Relaxed crystal structures

Y2NiAu (Fm-3m), relaxed in r2SCAN:
{"group": "Fm-3m", "cell": {"a": 6.983}, "sites": [["Ni", "4a", 0, 0, 0], ["Y", "8c", 0.25, 0.25, 0.25], ["Au", "4b", 0.5, 0.5, 0.5]]}

Gd2NiRh (Fm-3m), relaxed in r2SCAN:
{"group": "Fm-3m", "cell": {"a": 6.846}, "sites": [["Ni", "4a", 0, 0, 0], ["Gd", "8c", 0.25, 0.25, 0.25], ["Rh", "4b", 0.5, 0.5, 0.5]]}

Gd2NiPt (Fm-3m), relaxed in r2SCAN:
{"group": "Fm-3m", "cell": {"a": 6.924}, "sites": [["Ni", "4a", 0, 0, 0], ["Gd", "8c", 0.25, 0.25, 0.25], ["Pt", "4b", 0.5, 0.5, 0.5]]}

Lu2NiSn (Fm-3m), relaxed in r2SCAN:
{"group": "Fm-3m", "cell": {"a": 6.993}, "sites": [["Ni", "4a", 0, 0, 0], ["Lu", "8c", 0.25, 0.25, 0.25], ["Sn", "4b", 0.5, 0.5, 0.5]]}

Lu2NiIn (Fm-3m), relaxed in r2SCAN:
{"group": "Fm-3m", "cell": {"a": 7.002}, "sites": [["Ni", "4a", 0, 0, 0], ["Lu", "8c", 0.25, 0.25, 0.25], ["In", "4b", 0.5, 0.5, 0.5]]}

Ca2NiPt (Fm-3m), relaxed in r2SCAN:
{"group": "Fm-3m", "cell": {"a": 6.876}, "sites": [["Ni", "4a", 0, 0, 0], ["Ca", "8c", 0.25, 0.25, 0.25], ["Pt", "4b", 0.5, 0.5, 0.5]]}

CaNi (Pm-3m), relaxed in r2SCAN:
{"group": "Pm-3m", "cell": {"a": 3.41}, "sites": [["Ca", "1a", 0, 0, 0], ["Ni", "1b", 0.5, 0.5, 0.5]]}
